Relaxed surfaces of Sr5Ir6O18 (Im-3)

Miller indices refer to the conventional cell with roughly a = 9.4 Å. A slab's termination, or an adsorbate's site, needn't be the most stable one. Unless it was free, the lattice is the bulk crystal's, which may come from another functional.

A (110) slab (12 Ir, 36 O and 10 Sr atoms), relaxed in r2SCAN with the first 22 atoms held:
58
Lattice="8.0503 0 0 -2.6834 7.5899 0 0 0 28.5461" pbc="T T F"
O -0.674 6.169 12.065
Sr 4.025 0 12.369
O 0.825 1.166 12.369
Sr -1.342 3.795 12.369
Sr 2.683 3.795 12.369
O 4.542 6.424 12.369
O 6.041 1.421 12.674
Ir -1.848 6.999 13.393
O 2.435 0.146 14.273
O 6.041 5.246 14.273
Ir 6.202 1.307 14.633
O 4.542 2.481 14.646
O -0.674 2.872 14.578
O 0.825 5.109 14.646
O 2.435 7.268 14.578
O 7.802 0.176 14.831
Sr 1.342 1.897 15.656
Ir -0.836 4.511 15.656
Sr 4.025 5.692 15.656
Ir 0.836 6.874 15.656
O 2.932 3.619 16.481
Ir 4.531 2.488 16.679
O 3.588 1.56 7.765
O -0.271 3.514 8.141
O -0.793 6.19 8.134
O 1.924 6.621 8.159
O 6.248 1.216 8.333
O 2.355 4.049 8.283
Ir 0.822 5.057 8.518
Sr 1.33 1.653 8.568
Sr 4.169 5.909 8.719
Ir 4.508 0.713 9.059
Ir 6.271 2.971 9.206
O -2.35 7.366 9.921
O 2.93 0.32 10.131
O 5.956 4.69 10.092
Ir -0.77 6.191 10.11
O 4.653 2.345 10.201
O -0.519 2.295 10.487
O 0.901 5.004 10.461
O 2.957 7.363 10.464
Ir 7.234 0.561 11.355
O 6.184 1.384 16.631
O -0.842 6.301 16.565
O 3.381 0.905 16.769
O 5.659 4.134 16.876
O 0.326 3.619 17.003
O 2.015 6.143 17.027
Ir 1.765 4.471 18.071
Sr -1.99 6.005 18.624
O 4.719 2.174 18.744
Sr -0.936 2.948 18.905
Sr 1.463 7.426 18.929
O 0.181 5.265 19.078
O 1.915 2.904 19.315
Ir 3.711 3.691 19.457
O 2.831 5.441 19.548
O 5.383 4.288 20.034

A (110) slab (12 Ir, 36 O and 10 Sr atoms), relaxed in r2SCAN with the first 17 atoms held:
58
Lattice="8.0503 0 0 -2.6834 7.5899 0 0 0 27.8273" pbc="T T F"
O 2.932 3.619 12.116
O 6.191 1.314 12.301
Ir 4.531 2.488 12.314
O -0.825 6.275 12.301
O 3.357 0.923 12.369
O 5.615 4.117 12.369
O 0.249 3.649 12.674
O 2.01 6.139 12.674
Ir 1.848 4.386 13.554
O 4.693 2.374 14.273
Sr 0 0 14.578
Sr 4.025 0 14.578
O 1.859 2.629 14.578
Sr -1.342 3.795 14.578
O 3.508 4.961 14.578
O 0.674 5.216 14.882
Ir 3.519 3.204 15.601
O -0.493 6.041 7.59
O 1.31 0.991 7.938
O 4.869 6.024 7.938
Sr 3.849 0.111 8.044
Sr 6.545 3.924 8.044
O 5.768 1.614 8.211
Ir -1.832 6.988 8.728
Sr 2.629 3.834 9.484
O 2.36 0.099 9.966
O 6.06 5.332 9.966
O 7.706 0.244 10.127
Ir 6.102 1.378 10.117
O -0.654 2.891 10.151
O 2.424 7.243 10.151
O 4.469 2.532 10.305
O 0.828 5.107 10.35
Ir -0.834 4.513 11.292
Ir 0.834 6.872 11.292
Sr 1.091 1.611 11.554
Sr 4.211 6.024 11.554
O 3.365 1.479 16.522
O 5.094 3.924 16.522
O 6.319 1.224 16.593
O -0.894 6.324 16.611
O -0.235 3.437 16.8
Ir 0.748 5.163 16.85
O 2.048 6.666 16.8
O 2.364 4.021 16.959
Ir 4.749 0.754 17.787
Ir 6.239 2.861 17.787
Sr 1.75 2.218 18.378
Sr 3.859 5.201 18.378
Ir -0.735 6.212 18.592
O 3.128 0.197 18.76
O 4.555 2.472 18.769
O 6.223 4.575 18.76
O 0.909 5.049 18.822
O -0.587 1.975 19.077
O 3.31 7.485 19.077
Ir 7.876 0.123 19.421
O -1.54 6.781 20.291

A (310) slab (24 Ir, 72 O and 20 Sr atoms), relaxed in r2SCAN with the first 42 atoms held:
116
Lattice="9.2957 0 0 -4.6478 14.6977 0 0 0 27.1582" pbc="T T F"
Ir 1.447 1.47 11.724
Ir 7.849 1.47 11.724
Sr -2.324 8.819 11.724
Sr 2.324 8.819 11.724
Ir 4.648 6.337 11.821
O 0 2.825 12.175
Ir 4.648 2.843 12.181
O 2.692 2.917 12.206
O 6.604 2.917 12.206
O 0 13.131 12.319
O 4.648 8.217 12.365
O -1.525 10.907 12.808
O 1.525 10.907 12.808
O 4.648 1.018 13.079
Sr 0 5.879 13.193
O 3.22 5.879 13.193
O 6.076 5.879 13.193
Sr -2.324 13.228 13.193
Sr 2.324 13.228 13.193
O 4.648 10.74 13.308
O 1.525 0.851 13.579
O 7.77 0.851 13.579
O 4.648 3.541 14.022
O 4.648 13.325 14.068
O -2.692 8.841 14.181
O 2.692 8.841 14.181
O 0 8.934 14.212
Ir 4.648 8.916 14.206
Ir 4.648 5.421 14.566
Sr 2.324 2.94 14.663
Sr 6.972 2.94 14.663
Ir -1.447 10.288 14.663
Ir 1.447 10.288 14.663
Ir 0 0.458 14.76
O 0 11.643 15.115
O -2.692 11.735 15.145
O 2.692 11.735 15.145
Ir 4.648 11.661 15.121
O 0 2.338 15.305
O 4.648 7.252 15.259
O 3.123 5.028 15.747
O 6.173 5.028 15.747
O 1.214 12.529 7.704
O 4.438 8.485 8.025
O -0.078 0.272 8.23
O -0.033 10.263 8.338
Sr 2.542 10.563 8.286
O -0.092 4.073 8.447
O 4.622 5.851 8.397
O 7.33 5.995 8.477
O 1.81 5.903 8.558
Ir -0.013 2.155 8.698
Ir 5.897 7.286 8.833
Ir -0.087 5.962 8.925
Ir 3.256 7.169 8.857
Sr 2.234 14.458 8.869
Ir -0.106 12.092 8.978
O -2.089 8.709 9.091
O 1.87 8.577 9.227
Sr -2.726 14.028 9.237
Ir -0.14 8.601 9.274
O -0.139 13.996 9.456
O 1.577 1.878 9.742
O 7.714 2.006 9.781
Sr 6.612 4.186 9.922
Sr 2.63 4.104 9.958
O -1.494 11.763 10.288
O 4.647 1.921 10.44
O -0.17 7.028 10.484
O 1.869 11.374 10.499
O 3.013 6.573 10.71
O 6.202 6.622 10.654
O -0.019 9.42 11.073
O 6.578 0.016 11.244
O 4.635 4.508 11.159
O 2.696 0.015 11.319
Ir 4.63 0.1 11.292
O 0.014 0.178 11.27
Ir 0.112 11.344 11.445
O -0.033 5.918 15.295
Sr 1.957 7.181 15.949
O 4.692 9.882 15.931
Sr -1.947 7.221 16.002
O -3.347 14.666 16.112
O 3.463 14.693 16.247
O -1.487 9.577 16.498
O 1.34 9.683 16.497
Sr -1.076 13.377 16.637
O 4.59 12.22 17.049
O 1.997 2.967 17.094
O 7.402 3.061 17.152
O 4.716 3.263 17.222
Ir 0.049 3.012 17.276
Ir 6.159 4.531 17.59
Ir 3.216 4.392 17.737
Sr 2.199 11.734 17.695
Ir 4.754 14.093 17.66
O 0.178 7.559 17.83
Ir -0.042 9.582 17.912
Sr -2.884 10.88 17.946
O 4.544 0.237 17.977
O 4.63 5.648 18.033
O -0.298 11.492 17.951
O 1.933 5.817 18.148
Sr 6.641 1.045 18.23
O 7.399 5.893 18.203
O 0.09 1.292 18.338
Ir -0.025 5.609 18.273
O -2.929 13.6 18.434
O 3.285 13.749 18.739
Sr 2.647 1.32 18.786
O 0.026 3.883 18.99
O -1.383 9.353 19.144
O 1.522 9.74 19.094
O 3.151 3.692 19.415
Sr 1.615 7.587 19.788

A (211) slab (18 Ir, 54 O and 15 Sr atoms), relaxed in r2SCAN with the first 35 atoms held:
87
Lattice="8.0503 0 0 0 13.1461 0 0 0 26.7553" pbc="T T F"
O 6.191 6.573 11.21
O 3.508 2.277 11.359
Ir 3.519 4.31 11.351
O 3.508 10.869 11.359
O 3.357 6.269 11.465
O 0.674 11.243 11.495
Sr 6.709 3.287 11.942
Sr 6.709 9.86 11.942
O 2.01 0.304 12.418
O 4.693 8.477 12.389
Ir 1.848 2.263 12.533
O 1.859 4.296 12.525
O 1.859 8.85 12.525
O 7.226 0 12.673
O 4.693 4.365 12.916
Ir 3.519 9.86 13.123
Ir 0.836 12.123 13.248
O 5.118 10.938 13.517
O 5.615 1.904 13.693
O 0.249 2.461 13.663
Sr 4.025 0 13.839
Sr 0 6.573 13.839
Sr 4.025 6.573 13.839
O 7.802 10.685 14.015
O 2.435 11.243 13.986
O 2.932 2.208 14.161
Ir 7.215 1.023 14.43
Ir 4.531 3.287 14.555
O 3.357 8.781 14.762
O 0.825 0 15.005
Ir 6.202 10.883 15.146
O 6.191 4.296 15.154
O 6.191 8.85 15.154
O 3.357 4.669 15.29
O 6.041 12.842 15.26
O 6.029 4.766 7.724
O 6.583 10.813 8.311
Sr 4.949 2.867 8.443
Sr 4.028 10.042 8.375
O 1.81 1.401 8.707
O 7.405 7.097 8.776
Ir 7.185 9.092 8.874
O 7.1 1.889 9.017
O 4.6 6.645 8.961
O 2.078 11.217 9.108
Sr 8.015 12.696 9.216
Ir 6.257 5.659 9.327
Ir 0.804 2.89 9.374
O 2.456 4.052 9.637
Sr 1.586 6.423 9.701
O 7.884 4.574 9.786
O 2.954 8.528 9.843
O 5.549 9.078 9.904
Sr 3.046 0.014 10.345
O 5.205 4.245 10.261
O 0.356 8.702 10.367
Ir 4.552 7.579 10.653
Ir 1.85 9.902 10.743
O 0.631 2.068 11.068
Sr 1.457 2.97 15.808
O 7.325 1.948 16.137
O 4.388 2.207 16.21
Sr 1.895 10.529 16.162
O 4.502 10.753 16.19
O 4.744 6.806 16.269
O 1.647 6.427 16.363
Ir 4.579 8.768 16.375
O 7.15 11.074 16.765
Ir 5.992 3.126 16.909
Ir 3.429 5.547 17.051
O 2.941 8.751 17.469
O 5.97 8.822 17.715
Sr 7.557 0.203 17.766
O 4.935 4.539 17.753
O 2.587 4.032 17.993
O 7.204 4.01 18.089
Ir 7.601 9.751 18.064
Ir 1.883 7.184 18.167
O 1.187 1.951 18.28
O 5.864 1.802 18.366
Sr 6.33 6.451 18.361
O 0.837 10.97 18.497
Sr 3.599 1.954 18.615
Ir 0.869 3.895 18.619
O 3.595 6.527 18.795
O 0.343 8.173 18.776
O 0.788 5.776 19.017

A (111) slab (24 Ir, 72 O and 20 Sr atoms), relaxed in r2SCAN with the first 45 atoms held:
116
Lattice="13.1461 0 0 6.573 11.3848 0 0 0 25.8851" pbc="T T F"
O 2.208 0.923 11.057
O 11.243 1.451 11.057
O 6.269 9.011 11.057
Ir 12.123 3.204 11.219
O 13.146 4.961 11.208
O 10.869 8.904 11.208
O 15.423 8.904 11.208
Ir 17.456 8.897 11.219
Ir 9.86 10.669 11.219
Sr 0 0 11.725
Sr 6.573 0 11.725
Sr 3.287 5.692 11.725
Sr 9.86 5.692 11.725
Ir 9.86 0.716 12.231
Ir 2.263 2.488 12.231
O 4.296 2.481 12.242
O 8.85 2.481 12.242
O 6.573 6.424 12.242
Ir 7.596 8.181 12.231
O 13.451 2.374 12.393
O 8.477 9.934 12.393
O 17.511 10.462 12.393
O 11.243 3.941 12.818
O 17.258 7.766 12.818
O 10.938 11.063 12.818
Sr 13.146 7.59 13.067
O 15.354 4.117 13.315
O 9.034 7.414 13.315
O 15.05 11.239 13.315
O 6.269 1.421 13.741
O 8.781 4.718 13.741
O 4.669 5.246 13.741
O 2.277 1.314 13.891
Ir 4.31 1.307 13.902
O 10.869 1.314 13.891
Ir 9.86 3.079 13.902
Ir 5.55 6.999 13.902
O 6.573 8.756 13.891
Sr 6.573 3.795 14.409
Sr 13.146 3.795 14.409
Sr 9.86 9.487 14.409
Sr 16.433 9.487 14.409
O 10.869 6.275 14.926
O 15.423 6.275 14.926
O 13.146 10.219 14.926
O 15.285 4.723 8.237
O 9.594 7.171 8.237
O 14.559 10.875 8.237
Sr 13.146 7.59 8.341
O 12.287 5.169 8.368
O 15.672 8.057 8.368
O 11.479 9.544 8.368
Sr 0 0 8.788
Ir 10.375 5.472 8.933
Ir 16.366 6.249 8.933
Ir 12.697 11.049 8.933
O 6.547 1.643 9.328
Sr 9.147 2.047 9.332
Sr 3.772 2.44 9.332
O 8.45 4.849 9.328
O 4.722 4.893 9.328
Sr 6.8 6.898 9.332
O 13.127 2.488 9.453
O 17.574 10.124 9.453
O 8.738 10.157 9.453
Ir 13.849 4.415 9.55
Ir 10.045 8.569 9.55
Ir 15.545 9.786 9.55
O 14.62 6.285 9.86
O 11.279 6.966 9.86
O 13.539 9.519 9.86
O 4.596 0.221 10.022
O 10.657 3.869 10.022
O 4.467 7.294 10.022
O 8.826 0.132 10.619
O 2.274 3.675 10.619
Sr 6.573 3.795 10.637
O 8.619 7.578 10.619
Ir 7.526 0.533 15.001
Ir 3.272 4.601 15.001
Ir 8.921 6.251 15.001
O 8.465 2.29 15.061
O 4.324 2.908 15.061
O 6.93 6.186 15.061
O 4.202 0.147 15.576
O 10.917 3.566 15.576
O 4.599 7.672 15.576
O 15.064 3.624 16.103
O 8.752 7.912 16.103
O 15.622 11.234 16.103
O 12.833 5.611 16.286
O 15.017 8.308 16.286
O 11.589 8.851 16.286
Ir 10.846 5.351 16.585
Ir 16.235 6.717 16.585
Ir 12.358 10.701 16.585
O 6.558 1.151 16.702
O 4.29 5.13 16.702
O 8.87 5.104 16.702
Sr 3.37 1.938 17.024
Sr 9.783 1.949 17.024
Sr 6.566 7.497 17.024
Ir 13.698 4.205 17.431
Ir 9.939 8.805 17.431
Ir 15.802 9.76 17.431
Sr 13.146 7.59 17.729
O 14.894 5.716 17.798
O 10.649 7.013 17.798
O 13.895 10.041 17.798
O 13.887 2.321 17.93
O 8.212 9.582 17.93
O 17.339 10.867 17.93
O 11.817 4.259 17.954
O 16.695 8.104 17.954
O 10.926 10.407 17.954
Sr 0 0 18.069
